Relaxed structures: Cmcm CaPtO3(010) on R-3m RbPrSe2(0001)

4 cells of CaPtO3(010) on 6 of RbPrSe2(0001), with [001] along [1-100]; the film is strained by +4.5% and +3.1% in the plane and −3.5% along its normal. The learned potential PET-MAD placed the film on the substrate, for up to three pairs of terminations. DFT then relaxed up to 6 Å on each side of the interface, with the rest of the substrate held and the rest of the film rigid, and the same atoms of each slab alone.

The strained slab of Cmcm CaPtO3(010) alone (40 Ca, 120 O and 40 Pt atoms), relaxed in r2SCAN+rVV10:
200
Lattice="-6.5667 -3.7913 0 6.5667 -11.3739 0 0 0 35.84" pbc="T T F"
Ca 5.583 -10.157 6.697
Ca 3.941 -7.314 6.697
Ca 2.299 -4.47 6.697
Ca 0.658 -1.627 6.697
O -0.466 -11.753 7.207
O 3.423 -9.509 7.207
O -2.107 -8.91 7.208
O 1.781 -6.665 7.207
O -3.749 -6.067 7.208
O 0.14 -3.822 7.208
O -5.391 -3.223 7.208
O -1.502 -0.978 7.208
O 2.296 -12.047 7.595
O 0.655 -9.204 7.595
O -0.987 -6.36 7.595
O -2.629 -3.517 7.596
Pt 0.774 -12.933 8.433
Pt 3.824 -11.172 8.433
Pt -0.867 -10.09 8.433
Pt 2.183 -8.329 8.433
Pt -2.509 -7.246 8.433
Pt 0.541 -5.485 8.433
Pt -4.151 -4.403 8.433
Pt -1.101 -2.642 8.433
O 5.583 -10.158 9.112
O 3.941 -7.314 9.112
O 2.3 -4.471 9.112
O 0.658 -1.627 9.112
O 0.195 -11.371 9.649
O 2.761 -9.89 9.649
O -1.447 -8.528 9.649
O 1.12 -7.047 9.649
O -3.088 -5.685 9.648
O -0.522 -4.203 9.649
O -4.73 -2.841 9.648
O -2.163 -1.36 9.648
Ca 4.761 -8.736 10.709
Ca 3.12 -5.893 10.709
Ca 1.478 -3.049 10.709
Ca -0.164 -0.206 10.709
Ca 2.3 -12.054 10.862
Ca 0.658 -9.21 10.862
Ca -0.983 -6.367 10.862
Ca -2.625 -3.524 10.862
O 0.385 -13.156 11.934
O 4.212 -10.951 11.936
O -1.257 -10.312 11.934
O 2.571 -8.108 11.936
O -2.898 -7.469 11.934
O 0.929 -5.265 11.936
O -4.54 -4.625 11.934
O -0.713 -2.421 11.936
O 1.48 -10.632 12.416
O -0.161 -7.789 12.416
O -1.803 -4.945 12.416
O -3.445 -2.102 12.416
Pt -0.162 -11.581 13.168
Pt 3.12 -9.682 13.171
Pt -1.804 -8.738 13.168
Pt 1.478 -6.839 13.171
Pt -3.446 -5.894 13.168
Pt -0.164 -3.995 13.171
Pt -5.087 -3.051 13.168
Pt -1.805 -1.152 13.171
O 4.761 -8.731 13.925
O 3.12 -5.888 13.925
O 1.478 -3.044 13.925
O -0.164 -0.201 13.925
O 0.931 -12.851 14.404
O 3.668 -11.257 14.406
O -0.711 -10.007 14.404
O 2.026 -8.413 14.406
O -2.353 -7.164 14.404
O 0.384 -5.57 14.406
O -3.994 -4.32 14.404
O -1.257 -2.726 14.406
Ca 5.58 -10.155 15.537
Ca 3.938 -7.311 15.537
Ca 2.297 -4.468 15.537
Ca 0.655 -1.624 15.537
Ca 1.478 -10.632 15.555
Ca -0.164 -7.788 15.555
Ca -1.806 -4.945 15.555
Ca -3.448 -2.101 15.555
O -0.436 -11.734 16.684
O 3.392 -9.53 16.687
O -2.077 -8.89 16.684
O 1.75 -6.686 16.687
O -3.719 -6.047 16.684
O 0.108 -3.843 16.687
O -5.361 -3.203 16.684
O -1.534 -0.999 16.687
O 2.301 -12.054 17.167
O 0.66 -9.21 17.167
O -0.982 -6.367 17.167
O -2.624 -3.523 17.167
Pt 0.659 -13.003 17.919
Pt 3.94 -11.104 17.921
Pt -0.983 -10.16 17.919
Pt 2.299 -8.261 17.921
Pt -2.625 -7.316 17.919
Pt 0.657 -5.417 17.921
Pt -4.267 -4.473 17.919
Pt -0.985 -2.574 17.921
O 5.582 -10.153 18.676
O 3.941 -7.31 18.676
O 2.299 -4.466 18.676
O 0.657 -1.623 18.676
O 0.11 -11.429 19.154
O 2.847 -9.835 19.157
O -1.532 -8.586 19.154
O 1.205 -6.992 19.157
O -3.173 -5.742 19.154
O -0.436 -4.148 19.157
O -4.815 -2.899 19.154
O -2.078 -1.305 19.157
Ca 2.298 -12.053 20.306
Ca 0.657 -9.21 20.306
Ca 4.759 -8.733 20.287
Ca -0.985 -6.366 20.306
Ca 3.118 -5.89 20.287
Ca -2.627 -3.523 20.306
Ca 1.476 -3.046 20.287
Ca -0.166 -0.203 20.287
O 0.385 -13.156 21.435
O 4.212 -10.951 21.437
O -1.257 -10.312 21.435
O 2.571 -8.108 21.437
O -2.898 -7.469 21.435
O 0.929 -5.265 21.437
O -4.54 -4.625 21.435
O -0.713 -2.421 21.437
O 1.48 -10.632 21.917
O -0.161 -7.789 21.917
O -1.803 -4.945 21.917
O -3.445 -2.102 21.917
Pt -0.162 -11.581 22.669
Pt 3.12 -9.682 22.672
Pt -1.804 -8.738 22.669
Pt 1.478 -6.839 22.672
Pt -3.446 -5.894 22.669
Pt -0.164 -3.995 22.672
Pt -5.087 -3.051 22.669
Pt -1.805 -1.152 22.672
O 4.761 -8.731 23.426
O 3.12 -5.888 23.426
O 1.478 -3.044 23.426
O -0.164 -0.201 23.426
O 0.931 -12.851 23.905
O 3.668 -11.257 23.908
O -0.711 -10.007 23.905
O 2.026 -8.413 23.908
O -2.353 -7.164 23.905
O 0.384 -5.57 23.908
O -3.994 -4.32 23.905
O -1.257 -2.726 23.908
Ca 5.581 -10.154 24.976
Ca 3.939 -7.311 24.976
Ca 2.297 -4.467 24.976
Ca 0.656 -1.624 24.976
Ca 1.478 -10.631 25.116
Ca -0.164 -7.788 25.116
Ca -1.806 -4.944 25.116
Ca -3.447 -2.101 25.116
O -0.509 -11.777 26.206
O 3.464 -9.48 26.208
O -2.151 -8.934 26.206
O 1.822 -6.637 26.208
O -3.793 -6.091 26.206
O 0.181 -3.793 26.208
O -5.434 -3.247 26.206
O -1.461 -0.95 26.208
O 2.302 -12.053 26.74
O 0.66 -9.21 26.74
O -0.982 -6.367 26.74
O -2.623 -3.523 26.74
Pt 0.557 -13.058 27.42
Pt 4.041 -11.043 27.42
Pt -1.085 -10.214 27.42
Pt 2.4 -8.2 27.42
Pt -2.726 -7.371 27.42
Pt 0.758 -5.356 27.42
Pt -4.368 -4.527 27.42
Pt -0.884 -2.513 27.42
O 5.575 -10.14 28.224
O 3.933 -7.297 28.224
O 2.292 -4.453 28.224
O 0.65 -1.61 28.224
O 0.145 -11.398 28.649
O 2.809 -9.858 28.648
O -1.497 -8.554 28.649
O 1.167 -7.014 28.648
O -3.138 -5.711 28.649
O -0.474 -4.171 28.648
O -4.78 -2.867 28.649
O -2.116 -1.328 28.648
Ca 2.298 -12.047 29.186
Ca 0.656 -9.204 29.186
Ca -0.985 -6.36 29.186
Ca -2.627 -3.517 29.186

The interface (40 Ca, 120 O, 18 Pr, 40 Pt, 18 Rb and 36 Se atoms), relaxed in r2SCAN+rVV10:
272
Lattice="-6.5667 -3.7913 0 6.5667 -11.3739 0 0 0 64" pbc="T T F"
Rb 2.159 -11.393 7.027
Rb -0.03 -7.602 7.027
Rb -2.218 -3.811 7.027
Se -0.003 -12.639 9.087
Se 4.372 -12.639 9.052
Se -2.192 -8.848 9.087
Se 2.183 -8.848 9.052
Se -4.381 -5.056 9.087
Se -0.006 -5.057 9.052
Pr 2.167 -13.912 10.716
Pr -0.022 -10.121 10.716
Pr 4.394 -10.101 10.685
Pr -2.21 -6.33 10.716
Pr 2.205 -6.309 10.685
Pr 0.016 -2.518 10.685
Se 2.189 -11.374 12.343
Se 0 -7.583 12.343
Se 4.378 -7.583 12.343
Se -2.189 -3.791 12.343
Se 2.189 -3.791 12.343
Se 0 0 12.343
Rb 0 -12.638 14.682
Rb -2.189 -8.846 14.682
Rb 2.189 -8.846 14.682
Rb -4.378 -5.055 14.682
Rb 0 -5.055 14.682
Rb -2.189 -1.264 14.682
Se 0 -10.11 17.02
Se 4.378 -10.11 17.02
Se -2.189 -6.319 17.02
Se 2.189 -6.319 17.02
Se -4.378 -2.527 17.02
Se 0 -2.527 17.02
Pr 2.189 -11.374 18.643
Pr 0 -7.583 18.643
Pr 4.378 -7.583 18.643
Pr -2.189 -3.791 18.643
Pr 2.189 -3.791 18.643
Pr 0 0 18.643
Se 0 -12.638 20.266
Se -2.189 -8.846 20.266
Se 2.189 -8.846 20.266
Se -4.378 -5.055 20.266
Se 0 -5.055 20.266
Se -2.189 -1.264 20.266
Rb 0 -10.11 22.604
Rb 4.378 -10.11 22.604
Rb -2.189 -6.319 22.604
Rb 2.189 -6.319 22.604
Rb -4.378 -2.527 22.604
Rb 0 -2.527 22.604
Se -2.183 -11.368 24.915
Se 2.174 -11.381 24.911
Se -4.376 -7.581 24.915
Se -0.019 -7.59 24.911
Se -6.56 -3.787 24.915
Se -2.206 -3.803 24.911
Pr 2.2 -8.836 26.542
Pr 0.004 -5.052 26.547
Pr -2.175 -1.257 26.542
Pr -0.025 -12.65 26.586
Pr -2.22 -8.852 26.6
Pr -4.399 -5.078 26.599
Se 0.008 -10.083 28.08
Se -2.169 -6.307 28.11
Se 2.158 -6.338 28.144
Se -4.352 -2.531 28.078
Se -0.033 -2.542 28.145
Se 4.353 -10.123 28.158
Rb 2.016 -11.473 30.322
Rb -0.087 -7.602 30.422
Rb -2.255 -3.857 30.414
O 0.678 -14.151 30.991
O -0.95 -11.332 30.991
O -2.64 -8.509 30.961
O -4.289 -5.651 30.961
Pt -0.399 -12.892 32.115
Pt -2.015 -10.04 32.096
Pt -3.645 -7.182 32.084
Pt -5.306 -4.343 32.097
O -2.083 -6.288 32.928
O 1.139 -12.008 32.987
O -0.475 -9.136 32.954
O -3.749 -3.47 32.956
O -0.033 -14.585 33.342
O -1.681 -11.729 33.341
O -3.3 -8.877 33.325
O -4.939 -6.04 33.326
Ca -1.333 -7.737 34.445
Ca -2.964 -4.912 34.444
Ca 1.961 -13.442 34.453
Ca 0.308 -10.579 34.452
Ca 4.708 -9.944 34.587
Ca 3.07 -7.096 34.578
Ca 1.433 -4.253 34.569
Ca -0.212 -1.413 34.579
O 2.661 -11.121 35.52
O 1.018 -8.277 35.518
O -0.624 -5.435 35.517
O -2.265 -2.591 35.518
O -0.068 -12.704 35.665
O -1.709 -9.858 35.662
O -3.349 -7.016 35.66
O -4.991 -4.174 35.662
O 5.374 -11.459 36.117
O 3.728 -8.61 36.117
O 2.087 -5.765 36.113
O 0.45 -2.929 36.113
Pt 3.723 -12.403 36.817
Pt 2.08 -9.559 36.817
Pt 0.439 -6.716 36.816
Pt -1.202 -3.873 36.816
Pt 0.456 -14.297 36.874
Pt -1.186 -11.454 36.874
Pt -2.827 -8.61 36.872
Pt -4.469 -5.766 36.872
O 2.08 -13.35 37.591
O 0.438 -10.507 37.591
O -1.203 -7.663 37.591
O -2.845 -4.82 37.591
O -0.645 -13.04 38.069
O 3.172 -10.822 38.072
O -2.287 -10.197 38.069
O 1.531 -7.979 38.072
O -3.929 -7.353 38.069
O -0.111 -5.135 38.072
O -5.571 -4.51 38.069
O -1.753 -2.292 38.072
Ca 1.262 -11.928 39.202
Ca 5.368 -11.456 39.221
Ca -0.38 -9.084 39.202
Ca 3.726 -8.613 39.221
Ca -2.022 -6.241 39.202
Ca 2.084 -5.769 39.221
Ca -3.663 -3.397 39.202
Ca 0.443 -2.926 39.221
O 0.712 -14.142 40.35
O -0.929 -11.298 40.35
O -2.571 -8.455 40.35
O -4.213 -5.612 40.35
O 3.457 -12.563 40.352
O 1.815 -9.72 40.352
O 0.173 -6.876 40.352
O -1.469 -4.033 40.352
O 4.546 -10.037 40.832
O 2.904 -7.194 40.832
O 1.263 -4.35 40.832
O -0.379 -1.507 40.832
Pt -0.377 -12.881 41.584
Pt 2.904 -10.982 41.587
Pt -2.019 -10.037 41.584
Pt 1.262 -8.139 41.587
Pt -3.661 -7.194 41.584
Pt -0.38 -5.295 41.587
Pt -5.302 -4.35 41.584
Pt -2.021 -2.452 41.587
O 1.259 -11.928 42.341
O -0.383 -9.085 42.341
O -2.024 -6.241 42.341
O -3.666 -3.398 42.341
O 0.175 -14.462 42.82
O 3.993 -12.244 42.823
O -1.466 -11.619 42.82
O 2.351 -9.4 42.823
O -3.108 -8.775 42.82
O 0.71 -6.557 42.823
O -4.75 -5.932 42.82
O -0.932 -3.714 42.823
Ca 2.083 -13.349 43.953
Ca 0.441 -10.506 43.953
Ca 4.547 -10.035 43.971
Ca -1.201 -7.662 43.953
Ca 2.905 -7.191 43.971
Ca -2.842 -4.819 43.953
Ca 1.264 -4.348 43.971
Ca -0.378 -1.504 43.971
O -0.108 -12.72 45.1
O 2.636 -11.141 45.103
O -1.75 -9.877 45.1
O 0.994 -8.298 45.103
O -3.392 -7.033 45.1
O -0.648 -5.454 45.103
O -5.034 -4.19 45.1
O -2.289 -2.611 45.103
O 5.367 -11.459 45.583
O 3.725 -8.616 45.583
O 2.083 -5.772 45.583
O 0.442 -2.929 45.583
Pt 0.444 -14.302 46.335
Pt 3.724 -12.404 46.338
Pt -1.198 -11.459 46.335
Pt 2.083 -9.56 46.338
Pt -2.84 -8.615 46.335
Pt 0.441 -6.717 46.338
Pt -4.481 -5.772 46.335
Pt -1.2 -3.873 46.338
O 2.08 -13.35 47.092
O 0.438 -10.507 47.092
O -1.203 -7.663 47.092
O -2.845 -4.82 47.092
O -0.645 -13.04 47.571
O 3.172 -10.822 47.573
O -2.287 -10.197 47.571
O 1.531 -7.979 47.573
O -3.929 -7.353 47.571
O -0.111 -5.135 47.573
O -5.571 -4.51 47.571
O -1.753 -2.292 47.573
Ca 1.262 -11.928 48.703
Ca 5.368 -11.456 48.722
Ca -0.38 -9.084 48.703
Ca 3.726 -8.613 48.722
Ca -2.022 -6.241 48.703
Ca 2.084 -5.769 48.722
Ca -3.663 -3.397 48.703
Ca 0.443 -2.926 48.722
O 0.712 -14.142 49.851
O 3.457 -12.563 49.853
O -0.929 -11.298 49.851
O 1.815 -9.72 49.853
O -2.571 -8.455 49.851
O 0.173 -6.876 49.853
O -4.213 -5.612 49.851
O -1.469 -4.033 49.853
O 4.546 -10.037 50.333
O 2.904 -7.194 50.333
O 1.263 -4.35 50.333
O -0.379 -1.507 50.333
Pt -0.378 -12.878 51.105
Pt 2.916 -10.979 51.055
Pt -2.02 -10.035 51.105
Pt 1.274 -8.135 51.055
Pt -3.662 -7.191 51.105
Pt -0.368 -5.292 51.055
Pt -5.303 -4.348 51.105
Pt -2.009 -2.448 51.055
O 1.267 -11.928 51.827
O -0.375 -9.084 51.827
O -2.016 -6.241 51.827
O -3.658 -3.397 51.827
O 4.029 -12.232 52.267
O 2.388 -9.389 52.267
O 0.746 -6.545 52.267
O -0.896 -3.702 52.267
O 0.21 -14.434 52.385
O -1.432 -11.591 52.385
O -3.073 -8.748 52.385
O -4.715 -5.904 52.385
Ca 2.24 -13.262 53.363
Ca 0.598 -10.418 53.363
Ca -1.043 -7.575 53.363
Ca -2.685 -4.731 53.363
Ca 4.424 -10.11 53.484
Ca 2.783 -7.266 53.484
Ca 1.141 -4.423 53.484
Ca -0.501 -1.579 53.484
O 2.469 -11.23 54.617
O 0.827 -8.386 54.617
O -0.815 -5.543 54.617
O -2.457 -2.7 54.617
O 5.266 -11.522 54.96
O 3.624 -8.678 54.96
O 1.983 -5.835 54.96
O 0.341 -2.991 54.96
Pt 3.766 -12.374 55.857
Pt 2.124 -9.531 55.857
Pt 0.483 -6.687 55.857
Pt -1.159 -3.844 55.857
O 3.069 -10.888 56.97
O 1.428 -8.044 56.97
O -0.214 -5.201 56.97
O -1.856 -2.357 56.97

The strained slab of Cmcm CaPtO3(010) alone (40 Ca, 120 O and 40 Pt atoms), relaxed in r2SCAN+rVV10:
200
Lattice="-6.5667 -3.7913 0 6.5667 -11.3739 0 0 0 40.32" pbc="T T F"
O 0.598 -14.212 7.152
O -1.043 -11.369 7.152
O -2.685 -8.525 7.152
O -4.327 -5.682 7.152
Pt -0.383 -12.879 8.272
Pt -2.025 -10.035 8.272
Pt -3.666 -7.192 8.272
Pt -5.308 -4.348 8.272
O 1.099 -12.034 9.19
O -0.542 -9.19 9.19
O -2.184 -6.347 9.19
O -3.826 -3.503 9.19
O -0.007 -14.561 9.532
O -1.649 -11.718 9.532
O -3.29 -8.874 9.532
O -4.932 -6.031 9.532
Ca 1.945 -13.44 10.623
Ca 0.303 -10.597 10.623
Ca -1.339 -7.753 10.623
Ca -2.981 -4.91 10.623
Ca 4.716 -9.94 10.73
Ca 3.074 -7.097 10.73
Ca 1.432 -4.253 10.73
Ca -0.209 -1.41 10.73
O 2.656 -11.124 11.739
O 1.015 -8.281 11.739
O -0.627 -5.438 11.739
O -2.269 -2.594 11.739
O -0.084 -12.715 11.867
O -1.726 -9.871 11.867
O -3.367 -7.028 11.867
O -5.009 -4.184 11.867
O 5.36 -11.464 12.298
O 3.719 -8.62 12.298
O 2.077 -5.777 12.298
O 0.435 -2.933 12.298
Pt 3.715 -12.409 13.014
Pt 2.073 -9.565 13.014
Pt 0.432 -6.722 13.014
Pt -1.21 -3.878 13.014
Pt 0.44 -14.307 13.068
Pt -1.201 -11.464 13.068
Pt -2.843 -8.62 13.068
Pt -4.485 -5.777 13.068
O 2.068 -13.359 13.788
O 0.426 -10.515 13.788
O -1.215 -7.672 13.788
O -2.857 -4.828 13.788
O -0.657 -13.049 14.267
O 3.16 -10.831 14.27
O -2.299 -10.205 14.267
O 1.519 -7.987 14.27
O -3.941 -7.362 14.267
O -0.123 -5.144 14.27
O -5.582 -4.519 14.267
O -1.765 -2.3 14.27
Ca 1.25 -11.936 15.4
Ca 5.356 -11.465 15.419
Ca -0.392 -9.092 15.4
Ca 3.714 -8.621 15.419
Ca -2.034 -6.249 15.4
Ca 2.072 -5.778 15.419
Ca -3.675 -3.406 15.4
Ca 0.431 -2.934 15.419
O 0.7 -14.15 16.548
O 3.445 -12.572 16.55
O -0.941 -11.307 16.548
O 1.803 -9.728 16.55
O -2.583 -8.463 16.548
O 0.161 -6.885 16.55
O -4.225 -5.62 16.548
O -1.48 -4.041 16.55
O 4.534 -10.046 17.03
O 2.892 -7.202 17.03
O 1.251 -4.359 17.03
O -0.391 -1.516 17.03
Pt -0.389 -12.889 17.782
Pt 2.892 -10.991 17.785
Pt -2.031 -10.046 17.782
Pt 1.25 -8.147 17.785
Pt -3.673 -7.202 17.782
Pt -0.392 -5.304 17.785
Pt -5.314 -4.359 17.782
Pt -2.033 -2.46 17.785
O 1.247 -11.937 18.539
O -0.395 -9.093 18.539
O -2.036 -6.25 18.539
O -3.678 -3.407 18.539
O 0.163 -14.471 19.018
O 3.981 -12.252 19.02
O -1.478 -11.627 19.018
O 2.339 -9.409 19.02
O -3.12 -8.784 19.018
O 0.698 -6.566 19.02
O -4.762 -5.94 19.018
O -0.944 -3.722 19.02
Ca 2.071 -13.358 20.151
Ca 0.429 -10.514 20.151
Ca 4.535 -10.043 20.169
Ca -1.213 -7.671 20.151
Ca 2.893 -7.2 20.169
Ca -2.854 -4.827 20.151
Ca 1.251 -4.356 20.169
Ca -0.39 -1.513 20.169
O -0.121 -12.729 21.298
O 2.624 -11.15 21.3
O -1.762 -9.885 21.298
O 0.982 -8.306 21.3
O -3.404 -7.042 21.298
O -0.66 -5.463 21.3
O -5.046 -4.198 21.298
O -2.301 -2.619 21.3
O 5.355 -11.468 21.78
O 3.713 -8.624 21.78
O 2.071 -5.781 21.78
O 0.43 -2.937 21.78
Pt 0.431 -14.311 22.532
Pt 3.712 -12.412 22.535
Pt -1.21 -11.467 22.532
Pt 2.071 -9.569 22.535
Pt -2.852 -8.624 22.532
Pt 0.429 -6.725 22.535
Pt -4.494 -5.78 22.532
Pt -1.213 -3.882 22.535
O 2.068 -13.359 23.29
O 0.426 -10.515 23.29
O -1.215 -7.672 23.29
O -2.857 -4.828 23.29
O -0.657 -13.049 23.768
O 3.16 -10.831 23.771
O -2.299 -10.205 23.768
O 1.519 -7.987 23.771
O -3.941 -7.362 23.768
O -0.123 -5.144 23.771
O -5.582 -4.519 23.768
O -1.765 -2.3 23.771
Ca 1.25 -11.936 24.901
Ca 5.356 -11.465 24.92
Ca -0.392 -9.092 24.901
Ca 3.714 -8.621 24.92
Ca -2.034 -6.249 24.901
Ca 2.072 -5.778 24.92
Ca -3.675 -3.406 24.901
Ca 0.431 -2.934 24.92
O 0.7 -14.15 26.049
O -0.941 -11.307 26.049
O -2.583 -8.463 26.049
O -4.225 -5.62 26.049
O 3.445 -12.572 26.051
O 1.803 -9.728 26.051
O 0.161 -6.885 26.051
O -1.48 -4.041 26.051
O 4.534 -10.046 26.531
O 2.892 -7.202 26.531
O 1.251 -4.359 26.531
O -0.391 -1.516 26.531
Pt -0.39 -12.887 27.303
Pt 2.904 -10.987 27.253
Pt -2.032 -10.043 27.303
Pt 1.262 -8.143 27.253
Pt -3.674 -7.2 27.303
Pt -0.38 -5.3 27.253
Pt -5.315 -4.356 27.303
Pt -2.021 -2.457 27.253
O 1.255 -11.936 28.025
O -0.387 -9.093 28.025
O -2.028 -6.249 28.025
O -3.67 -3.406 28.025
O 4.017 -12.241 28.464
O 2.376 -9.397 28.464
O 0.734 -6.554 28.464
O -0.908 -3.71 28.464
O 0.198 -14.443 28.582
O -1.444 -11.6 28.582
O -3.085 -8.756 28.582
O -4.727 -5.913 28.582
Ca 2.228 -13.27 29.561
Ca 0.587 -10.427 29.561
Ca -1.055 -7.583 29.561
Ca -2.697 -4.74 29.561
Ca 4.412 -10.118 29.681
Ca 2.771 -7.275 29.681
Ca 1.129 -4.431 29.681
Ca -0.513 -1.588 29.681
O 2.457 -11.238 30.815
O 0.815 -8.395 30.815
O -0.827 -5.552 30.815
O -2.469 -2.708 30.815
O 5.254 -11.53 31.157
O 3.612 -8.687 31.157
O 1.97 -5.843 31.157
O 0.329 -3 31.157
Pt 3.754 -12.383 32.054
Pt 2.112 -9.539 32.054
Pt 0.471 -6.696 32.054
Pt -1.171 -3.852 32.054
O 3.057 -10.896 33.168
O 1.416 -8.053 33.168
O -0.226 -5.209 33.168
O -1.868 -2.366 33.168
